Relaxed structures: Pnma Ni2Ge(100) on Fm-3m Cu(110)

2 cells of Ni2Ge(100) on 6 of Cu(110), with [001] along [001]; the film is strained by +0.0% and −0.4% in the plane and +0.5% along its normal. The learned potential PET-MAD placed the film on the substrate, for up to three pairs of terminations. DFT then relaxed up to 6 Å on each side of the interface, with the rest of the substrate held and the rest of the film rigid, and the same atoms of each slab alone.

The strained slab of Pnma Ni2Ge(100) alone (20 Ge and 40 Ni atoms), relaxed in r2SCAN+rVV10:
60
Lattice="0 7.1388 0 -7.5718 0 0 0 0 25.6" pbc="T T F"
Ni -4.399 5.062 6.924
Ni -0.611 5.062 6.924
Ge -6.291 6.349 7.325
Ge -2.505 6.348 7.317
Ge -4.398 2.795 7.414
Ge -0.612 2.795 7.414
Ni -4.396 0.469 7.63
Ni -0.613 0.469 7.63
Ni -6.291 4.062 8.157
Ni -2.505 4.063 8.155
Ni -6.291 1.627 8.738
Ni -2.505 1.629 8.739
Ni -4.399 5.703 9.292
Ni -0.612 5.703 9.293
Ni -4.399 3.187 9.809
Ni -0.612 3.187 9.809
Ge -4.398 0.844 10.013
Ge -0.613 0.844 10.013
Ge -6.291 4.492 10.416
Ge -2.506 4.493 10.414
Ni -6.291 6.812 10.711
Ni -2.505 6.812 10.711
Ni -6.292 2.191 11.28
Ni -2.506 2.192 11.281
Ni -4.398 5.149 11.774
Ni -0.613 5.149 11.774
Ni -4.399 0.543 12.404
Ni -0.613 0.543 12.404
Ge -4.399 2.876 12.606
Ge -0.613 2.876 12.606
Ge -6.292 6.446 12.999
Ge -2.506 6.446 12.999
Ni -6.292 4.112 13.201
Ni -2.506 4.112 13.201
Ni -6.291 1.619 13.809
Ni -2.505 1.619 13.809
Ni -4.4 5.71 14.277
Ni -0.615 5.71 14.277
Ni -4.396 3.212 14.908
Ni -0.61 3.212 14.908
Ge -4.397 0.883 15.139
Ge -0.611 0.883 15.139
Ge -6.289 4.399 15.573
Ge -2.503 4.399 15.573
Ni -6.29 6.739 15.748
Ni -2.504 6.739 15.748
Ni -6.288 2.083 16.284
Ni -2.502 2.083 16.284
Ni -4.396 5.208 16.824
Ni -0.61 5.208 16.824
Ni -4.396 0.484 17.416
Ni -0.61 0.484 17.416
Ni -6.289 4.025 17.942
Ni -2.503 4.025 17.942
Ge -4.397 2.768 18.176
Ge -0.611 2.768 18.176
Ge -6.288 6.344 18.155
Ge -2.502 6.344 18.155
Ni -6.291 1.497 18.627
Ni -2.505 1.497 18.627
